Relaxed structures from a DFT study of an adlayer of CO on Si-terminated CoSi2(111)

They can include metastable forms and reference structures, such as a clean host or a free molecule. Learned potentials proposed many of the starting structures, and made any amorphous part.

A slab (C17Co36O17Si72), relaxed in rev-vdW-DF2 with the first 54 atoms held:
142
Lattice="11.3475 0 0 -5.6737 9.8272 0 0 0 27.5" pbc="T T F"
Si 0 2.184 6
Si 3.783 2.184 6
Si 7.565 2.184 6
Si -1.891 5.46 6
Si 1.891 5.46 6
Si 5.674 5.46 6
Si -3.782 8.735 6
Si 0 8.735 6
Si 3.783 8.735 6
Co 1.891 1.092 6.772
Co 5.674 1.092 6.772
Co 9.456 1.092 6.772
Co 0 4.368 6.772
Co 3.783 4.368 6.772
Co 7.565 4.368 6.772
Co -1.891 7.643 6.772
Co 1.891 7.643 6.772
Co 5.674 7.643 6.772
Si 0 0 7.544
Si 3.783 0 7.544
Si 7.565 0 7.544
Si -1.891 3.276 7.544
Si 1.891 3.276 7.544
Si 5.674 3.276 7.544
Si -3.783 6.552 7.544
Si 0 6.552 7.544
Si 3.783 6.552 7.544
Si 1.891 1.092 9.088
Si 5.674 1.092 9.088
Si 9.456 1.092 9.088
Si 0 4.368 9.088
Si 3.783 4.368 9.088
Si 7.565 4.368 9.088
Si -1.891 7.643 9.088
Si 1.891 7.643 9.088
Si 5.674 7.643 9.088
Co 0 0 9.861
Co 3.783 0 9.861
Co 7.565 0 9.861
Co -1.891 3.276 9.861
Co 1.891 3.276 9.861
Co 5.674 3.276 9.861
Co -3.783 6.552 9.861
Co 0 6.552 9.861
Co 3.783 6.552 9.861
Si 0 2.184 10.633
Si 3.783 2.184 10.633
Si 7.565 2.184 10.633
Si -1.891 5.46 10.633
Si 1.891 5.46 10.633
Si 5.674 5.46 10.633
Si -3.782 8.735 10.633
Si 0 8.735 10.633
Si 3.783 8.735 10.633
Si 3.778 0.001 12.172
Si 7.569 0.009 12.164
Si -1.865 3.251 12.171
Si 1.898 3.257 12.178
Si 5.665 3.262 12.18
Si 0.034 6.567 12.17
Si 3.782 6.575 12.17
Si 7.551 6.562 12.173
Si 5.677 9.806 12.174
Co -1.866 5.468 12.902
Co 0.035 2.136 13.02
Co 3.772 2.168 13.012
Co 7.573 2.182 12.957
Co 1.915 5.455 12.969
Co 5.636 5.453 12.952
Co -3.774 8.74 13.02
Co 0.005 8.759 12.953
Co 3.762 8.756 12.978
Si 0.002 4.338 13.645
Si 7.574 4.395 13.635
Si 5.704 1.115 13.737
Si 9.453 1.108 13.741
Si 3.782 4.357 13.746
Si -1.878 7.611 13.695
Si 1.897 7.642 13.725
Si 5.655 7.648 13.702
Si 1.899 1.044 13.823
Si 7.644 2.301 15.238
Si -1.842 5.411 15.19
Si 1.82 5.38 15.22
Si 5.636 5.484 15.213
Si -0.01 8.727 15.174
Si 0.021 2.048 15.308
Si 3.768 2.183 15.264
Si -3.789 8.631 15.314
Si 3.798 8.817 15.254
Co -0.023 4.224 15.931
Co 7.59 4.508 15.912
Co -1.774 7.583 16.115
Co 5.583 7.6 16.071
Co 5.695 1.161 16.19
Co 9.475 1.158 16.225
Co 1.799 7.625 16.173
Co 3.759 4.297 16.271
Co 1.943 1.034 16.396
Si 7.56 0.008 16.534
Si 3.661 6.494 16.502
Si -1.798 9.778 16.57
Si 1.817 3.273 16.73
Si 5.785 3.352 16.661
Si 0.022 6.352 16.669
C -2.737 6.058 16.891
C -1.123 2.862 17.11
C -4.853 8.918 17.162
Si -0.102 0.669 17.51
Si 6.99 6.646 17.472
Si 8.81 3.869 17.798
C 4.586 7.317 17.835
C -1.618 8.364 17.843
C 8.661 0.726 17.892
C 6.941 4.151 17.863
C 1.805 7.895 17.92
C 5.72 1.097 17.95
C 3.909 4.357 18.017
C 2.596 0.98 18.058
O -2.098 5.477 18.093
O -0.35 2.288 18.207
O -4.185 8.24 18.188
O 6.565 5.362 18.513
C -0.069 6.023 18.535
C 1.351 3.33 18.583
O 4.631 7.752 18.946
O -1.417 8.178 18.996
O 8.681 0.932 19.075
O 5.745 1.067 19.111
O 1.837 8.006 19.08
O 2.857 1.055 19.197
O 3.991 4.397 19.175
C 0.05 0.223 19.613
O 0.099 5.782 19.644
O 1.383 3.552 19.713
C 9.024 3.47 19.836
O 11.266 0.058 20.724
O 8.722 3.27 20.91
O -3.038 6.435 21.223
C -3.51 7.461 21.328
C 3.307 6.334 21.628
O 4.353 6.612 21.967
